Relaxed structures from a DFT study of interstitial H near the interface of amorphous HfO2 on amorphous In2O3

They can include metastable forms and reference structures, such as a clean host or a free molecule. Learned potentials proposed many of the starting structures, and made any amorphous part.

A periodic cell (HHf80In104O316, charge -1), relaxed in HSE06:
501
Lattice="11 11 0 -11 11 0 0 0 26.2338" pbc="T T T"
O -0.131 9.511 0.043
O -0.132 20.516 0.013
Hf -3.317 8.131 0.22
O -1.503 7.165 0.275
Hf 7.724 8.14 0.255
O -5.247 9.446 0.343
O 5.787 9.476 0.306
O -1.472 18.196 0.317
O -0.012 4.573 0.417
Hf -5.35 5.473 0.355
O 0.001 15.544 0.395
Hf -5.4 16.511 0.369
In 1.803 5.694 0.533
O 3.898 6.458 0.542
In 1.821 16.663 0.508
O 3.931 17.418 0.471
In -1.178 11.242 0.644
In 9.811 11.249 0.647
O -9.983 11.88 0.581
O 1.041 11.855 0.587
O -3.273 11.852 0.762
O 7.715 11.902 0.754
O 2.705 3.688 1.01
O 2.705 14.68 0.982
O -8.302 9.741 1.078
O 2.743 9.706 1.119
In -6.888 8.284 1.315
In 0.745 2.924 1.435
In 4.246 8.316 1.383
In -5.293 11.342 1.433
In 5.717 11.36 1.413
In 0.755 13.911 1.437
O -4.391 7.035 1.605
O 6.54 7.133 1.649
O -7.236 12.295 1.64
O 3.774 12.3 1.61
O -2.368 9.329 1.689
O 8.648 9.377 1.692
O -1.109 1.977 1.937
In -0.29 8.317 1.902
O -1.101 12.968 1.927
In -0.237 19.309 1.888
O 1.573 18.219 2.014
O 1.478 7.199 2.063
In 7.925 13.85 2.055
In -3.06 13.863 2.064
O -5.413 15.62 2.143
O 5.576 15.594 2.142
In -8.91 11.173 2.458
In 2.103 11.167 2.461
O -4.887 13.029 2.643
O 6.106 13.015 2.665
In -6.793 14.086 2.714
In 4.192 14.078 2.714
O 0.985 4.718 2.917
O 1.011 15.751 2.913
O -2.704 15.714 3.027
O -2.716 4.683 3.055
O 0.214 10.152 3.082
O 0.246 21.115 3.063
O 1.331 1.952 3.31
O -6.787 7.598 3.311
O -5.34 10.24 3.302
O 5.644 10.208 3.252
O 1.357 12.961 3.303
In -4.427 5.919 3.441
O 4.2 7.592 3.36
In -3.505 9.234 3.369
In 7.488 9.226 3.359
In -4.413 16.917 3.456
In -0.838 5.335 3.627
In -0.829 16.32 3.645
O -0.961 7.435 3.742
O -0.907 18.424 3.734
In 2.362 6.456 3.769
In 2.367 17.439 3.761
In -0.722 1.484 3.97
In -0.717 12.448 3.951
O -2.75 13.021 4.121
O 8.249 13.021 4.125
O 3.49 4.533 4.167
O 3.483 15.532 4.175
O -3.817 7.586 4.464
O 7.228 7.577 4.465
O -8.32 10.567 4.516
O 2.67 10.577 4.51
In -4.654 11.98 4.586
In 6.334 11.963 4.586
In 1.593 3.609 4.662
O -6.645 13.039 4.661
O 4.337 13.042 4.656
In 1.575 14.614 4.677
In -6.768 9.066 4.825
In 4.221 9.077 4.849
O -0.563 14.419 4.783
O -0.558 3.442 4.854
In 0.794 9.595 5.049
O -3.091 10.456 4.976
O 7.905 10.457 4.952
In 0.805 20.568 5.028
O 2.239 8.05 5.275
O 2.251 19.021 5.257
O -4.595 5.03 5.409
O -4.579 16.024 5.42
In -2.735 3.607 5.511
O 1.28 5.595 5.549
In -2.042 7.52 5.638
In -2.684 14.576 5.559
O 1.265 16.581 5.581
In -2.014 18.503 5.634
O -0.288 0.445 5.686
O -1.791 5.495 5.659
O -0.292 11.461 5.703
O -1.751 16.48 5.698
In -6.202 14.746 5.819
In 4.791 14.743 5.818
O 5.101 10.725 6.135
In -7.793 11.881 6.139
In 3.211 11.887 6.128
O -5.907 10.728 6.184
O -4.311 13.405 6.229
O 6.673 13.418 6.217
O 1.817 2.52 6.41
O 1.822 13.539 6.438
O -0.62 19.87 6.447
O -0.644 8.888 6.463
O -6.363 7.953 6.612
O 4.658 7.952 6.615
In -2.004 10.542 6.697
In 9.014 10.516 6.664
In -0.245 4.894 6.947
In 2.615 6.723 6.956
In 2.606 17.72 6.977
In -4.993 6.361 7.144
In -0.228 15.929 7.054
O 4.167 5.24 7.203
In 6.024 6.351 7.155
O -3.408 7.849 7.176
O 7.622 7.865 7.184
O 4.183 16.231 7.22
O -1.355 14.089 7.426
In 0.336 1.556 7.526
O -1.35 3.094 7.475
O -6.793 13.376 7.457
O 4.219 13.357 7.459
O -9.102 10.895 7.62
O 1.897 10.886 7.587
In 0.345 12.562 7.55
In 6.01 12.359 7.849
In 5.769 9.321 7.875
In -5.303 9.358 7.88
In -5.01 12.363 7.856
O 7.424 10.764 8.038
O 1.539 4.962 8.106
O -3.603 10.755 8.094
O 1.594 16.011 8.146
O -0.974 6.368 8.281
O -0.867 11.086 8.407
O 10.149 11.059 8.392
O -0.894 17.413 8.363
O 1.632 7.656 8.5
In 2.963 3.603 8.567
O -3.749 5.134 8.609
In 0.387 9.287 8.579
In 2.964 14.585 8.553
O -3.692 16.139 8.567
O 1.692 18.671 8.557
In 0.402 20.252 8.611
O 4.736 10.921 8.941
O -6.313 10.98 8.999
In -2.749 7.142 9.067
O 5.944 7.614 9.09
O -5.055 7.687 9.102
In -2.705 18.145 9.083
O 1.496 2.146 9.346
In -2.273 3.492 9.366
O 1.558 13.113 9.372
In -2.263 14.442 9.351
In 0.652 6.042 9.626
In -8.344 11.336 9.615
In 2.71 11.295 9.567
O 6.634 13.337 9.588
O -4.393 13.386 9.568
O -1.442 8.863 9.696
O -1.401 19.827 9.706
In 0.729 17.029 9.751
O -0.47 15.251 9.923
In 8.659 10.744 9.998
O 4.095 4.23 10.126
O -0.558 4.362 10.112
In -2.408 10.775 10.055
In -4.918 15.488 10.143
O 4.038 15.141 10.193
In 6.024 15.414 10.164
O 1.434 9.902 10.378
O -9.603 9.944 10.453
O -1.666 1.757 10.62
O -1.72 12.734 10.613
O 6.739 9.922 10.713
In 5.679 11.704 10.802
In -5.454 11.901 10.827
O -4.399 10.054 10.854
In 0.364 2.792 11.086
In 0.459 13.891 11.135
O -3.076 7.273 11.152
In -5.336 7.977 11.159
In 5.718 7.956 11.16
O -3.065 18.258 11.167
O 3.58 18.406 11.249
O -3.187 4.19 11.3
O 3.596 7.399 11.297
O 3.721 11.981 11.282
O -7.421 12.196 11.317
O -3.132 15.224 11.256
O 0.471 7.088 11.371
O 1.744 4.599 11.53
O 1.666 15.804 11.523
O 0.469 18.17 11.453
O -5.264 5.863 11.687
O 5.771 5.859 11.725
In -1.307 8.242 11.764
In -1.31 19.213 11.845
In 3.691 5.375 11.935
In 1.984 8.551 11.852
In 2.014 19.567 11.891
In 3.661 16.4 11.964
O 9.041 10.213 12.091
O -2.102 10.188 12.204
In 8.289 13.523 12.432
In -2.671 13.555 12.405
O 6.769 12.089 12.474
O -4.327 12.275 12.477
O 0.952 1.511 12.725
In -3.345 5.816 12.688
In -3.295 16.792 12.732
In 0.235 5.392 12.775
O 1.195 12.779 12.773
O -0.759 14.654 12.823
O -0.752 3.59 12.877
In 3.239 13.081 12.952
In 0.232 16.506 13.009
In -7.973 13.241 13.08
O -6.542 14.694 13.114
O 4.436 14.692 13.111
O -5.165 8.637 13.184
O 5.809 8.713 13.16
O 0.163 8.952 13.217
In -4.02 10.337 13.153
O -1.472 6.693 13.308
In 7.238 10.212 13.302
In 10.521 10.956 13.321
O -1.497 17.723 13.375
O 0.22 20.028 13.378
O -7.876 9.029 13.565
O 3.054 9.05 13.559
In -0.906 10.656 13.851
O 9.268 12.491 14.008
O -1.711 12.565 14.005
O 7.179 14.427 14.136
O -3.762 14.516 14.114
O 1.657 3.783 14.237
O 4.032 6.063 14.169
O 4.03 17.073 14.172
O 1.458 15.137 14.3
O 0.916 6.332 14.503
Hf 0.183 13.631 14.546
Hf 0.135 2.576 14.624
O -4.2 5.975 14.55
O 3.683 11.945 14.604
O -7.315 11.958 14.56
O -4.242 17.018 14.565
Hf 4.495 8.082 14.696
O 0.829 17.588 14.727
Hf -6.449 8.094 14.777
O 8.758 9.266 14.764
In 2.197 10.41 14.814
Hf -5.561 15.328 14.776
Hf 5.405 15.338 14.799
In -8.714 10.379 14.865
Hf -0.512 7.721 14.971
O -2.011 9.216 14.965
O -4.062 11.292 15.137
O 0.502 11.524 15.104
O 6.904 11.337 15.172
O -10.462 11.498 15.152
Hf -0.456 19.089 15.237
Hf 2.474 5.457 15.484
Hf 2.428 16.554 15.509
O -1.33 3.557 15.618
Hf -3.049 13.234 15.585
Hf 7.938 13.191 15.593
O -1.302 14.621 15.624
O 1.013 8.796 15.726
O 6.103 8.393 15.843
O 3.628 3.854 15.939
O -4.761 8.358 15.863
O 3.594 14.897 15.917
O 1.282 19.874 15.901
O -7.047 9.753 16.035
O -1.645 6.338 16.129
O 3.795 9.739 16.079
Hf -6.053 11.602 16.183
Hf 4.922 11.618 16.212
O -5.081 13.602 16.215
O 5.896 13.596 16.248
O 3.258 7.204 16.269
O -1.753 17.554 16.255
O 3.36 18.222 16.321
Hf -3.734 6.816 16.42
Hf -3.837 17.857 16.424
Hf 8.114 10.112 16.532
O 0.961 13.431 16.533
O 0.862 2.404 16.632
O -1.89 11.916 16.586
O 9.16 11.86 16.605
O -5.232 5.354 16.676
Hf -2.877 10.095 16.707
O -5.295 16.37 16.678
O -0.9 20.52 16.994
Hf -1.601 15.749 17.23
Hf -1.569 4.641 17.27
O 1.709 5.061 17.319
Hf 2.236 8.577 17.332
O 1.696 16.078 17.329
Hf 0.099 0.667 17.435
O -0.817 9.898 17.378
O -2.987 14.284 17.434
O -2.961 3.179 17.46
O -4.806 10.617 17.473
O 6.235 10.698 17.489
Hf 0.072 11.763 17.456
O -7.425 12.18 17.521
Hf 2.557 3.119 17.62
O -2.713 8.226 17.561
Hf 2.556 14.168 17.612
Hf 2.371 19.439 17.59
O 7.86 8.396 17.738
O 3.717 12.217 17.657
O 1.666 10.511 17.793
Hf -4.78 15.011 17.989
Hf 6.258 14.974 17.971
O 0.645 7.497 18.119
O -9.5 10.306 18.137
O 0.519 18.474 18.055
O -3.268 5.566 18.203
O -3.366 16.645 18.23
O 4.399 14.51 18.541
O -6.612 14.404 18.571
O -0.379 4.44 18.803
O 8.455 10.404 18.848
O -0.415 15.452 18.754
Hf -1.022 8.606 18.892
Hf -1.056 19.638 18.87
O 1.512 1.701 18.957
O -7.329 9.299 19.041
O -2.817 10.299 18.961
O 1.501 12.73 18.967
O -0.885 1.525 19.062
Hf 6.571 9.668 19.133
O -0.948 12.542 19.078
O -5.018 7.753 19.18
O 3.128 9.032 19.171
O 2.881 17.861 19.154
Hf -4.792 9.769 19.313
Hf 2.936 11.164 19.349
Hf 1.145 16.875 19.297
Hf 1.189 5.845 19.351
O 5.815 7.841 19.355
Hf -8.04 11.272 19.396
O 2.107 3.924 19.616
O 3.134 6.256 19.605
O 2.17 15.015 19.602
O -5.963 11.346 19.795
O 4.954 10.668 19.947
O -2.024 18.258 19.933
O -1.936 7.15 19.956
Hf 0.239 2.934 20.135
Hf -3.826 6.394 20.145
Hf 0.22 13.955 20.126
O 6.185 15.42 20.055
O -4.9 15.517 20.063
Hf -3.889 17.413 20.206
O -0.567 9.948 20.328
O -0.548 20.943 20.321
Hf 3.992 7.704 20.498
Hf -6.897 7.756 20.491
Hf -2.12 11.581 20.453
Hf 8.942 11.599 20.453
Hf 4.127 14.62 20.513
Hf -6.955 14.751 20.523
O 0.473 7.488 20.613
O 7.192 12.786 20.62
O 0.402 18.498 20.577
O -3.758 12.899 20.705
O 3.695 12.685 20.769
O -7.485 12.843 20.95
H -5.86 9.248 20.973
O 7.181 10.231 21.086
O 0.266 15.948 21.144
O 0.283 4.944 21.18
O -3.905 10.378 21.176
O -9.041 10.736 21.218
O 1.925 10.768 21.198
O -1.431 2.49 21.341
O -2.583 5.148 21.349
O -2.578 16.168 21.291
O -5.531 6.606 21.388
O -1.374 13.491 21.374
O 5.455 6.701 21.504
Hf 5.639 11.753 21.553
Hf -5.379 11.92 21.607
Hf 0.818 9.136 21.748
Hf 0.828 20.123 21.737
Hf -1.114 6.545 21.85
Hf 7.43 14.502 21.835
Hf -1.125 17.571 21.838
Hf -3.549 14.557 21.9
O 3.221 15.743 21.909
O 2.745 19.061 21.95
O 1.037 2.496 22.029
O 3.163 4.766 22.01
O -3.252 7.647 22.001
O 2.759 8.108 22.036
O 1.14 13.512 21.953
O -3.21 18.591 22.064
O 5.372 13.85 22.154
O -5.636 13.951 22.172
O -1.719 11.146 22.416
O 9.3 11.145 22.419
O -1.012 8.53 22.661
O -1.007 19.536 22.67
O -6.726 11.015 22.78
O 4.248 10.954 22.757
Hf -8.521 12.121 22.814
Hf 2.477 12.091 22.799
Hf -2.993 9.579 22.917
Hf 8.039 9.569 22.914
Hf 1.326 15.473 22.948
Hf 1.297 4.473 23.024
O 0.695 17.506 23.108
O -4.577 4.815 23.185
O 0.679 6.497 23.17
O -4.56 15.846 23.238
Hf -0.782 1.811 23.296
Hf -4.591 6.842 23.318
Hf -0.77 12.792 23.289
Hf 6.405 6.863 23.387
O 6.769 11.344 23.544
O 8.195 13.789 23.524
Hf 4.409 4.437 23.642
O 6.132 8.885 23.65
O -4.21 11.353 23.646
O -2.78 13.825 23.57
Hf 4.418 15.426 23.6
O -4.853 8.864 23.709
O 1.127 9.064 23.838
O -10.189 11.613 23.834
O 0.821 11.616 23.792
O 3.012 13.841 23.791
O -8.016 13.86 23.843
O 4.491 17.494 23.831
O 1.138 20.049 23.818
O -1.736 6.286 23.925
O 4.495 6.48 23.95
O -1.692 17.255 23.946
O -0.268 3.683 24.015
Hf 2.576 7.341 23.997
O -0.204 14.664 23.968
Hf 2.582 18.341 23.954
O 2.467 5.252 24.53
O 2.495 16.244 24.451
Hf -5.99 10.338 24.572
Hf 5.003 10.333 24.562
Hf -0.556 7.898 24.698
Hf -0.542 18.875 24.704
O -2.416 9.038 24.829
O 8.56 9.006 24.825
O -7.528 8.952 24.909
O 3.487 8.951 24.925
O -7.863 11.491 24.89
O 3.126 11.474 24.886
O -1.614 12.168 25.057
O 9.354 12.156 25.051
Hf -3.559 12.762 25.145
Hf 7.428 12.79 25.111
In -1.593 4.762 25.346
In -1.569 15.671 25.301
O -4.159 6.596 25.35
O -4.143 17.606 25.411
Hf -9.269 10.185 25.509
O -6.022 14.924 25.529
O 4.985 14.91 25.489
O 1.248 7.371 25.606
Hf 1.761 10.135 25.561
O 5.482 12.142 25.613
O 1.245 18.311 25.569
O -5.526 12.148 25.66
In -7.44 13.277 25.907
In 3.564 13.276 25.874
O -3.178 3.641 26.212
O -3.144 14.607 26.228
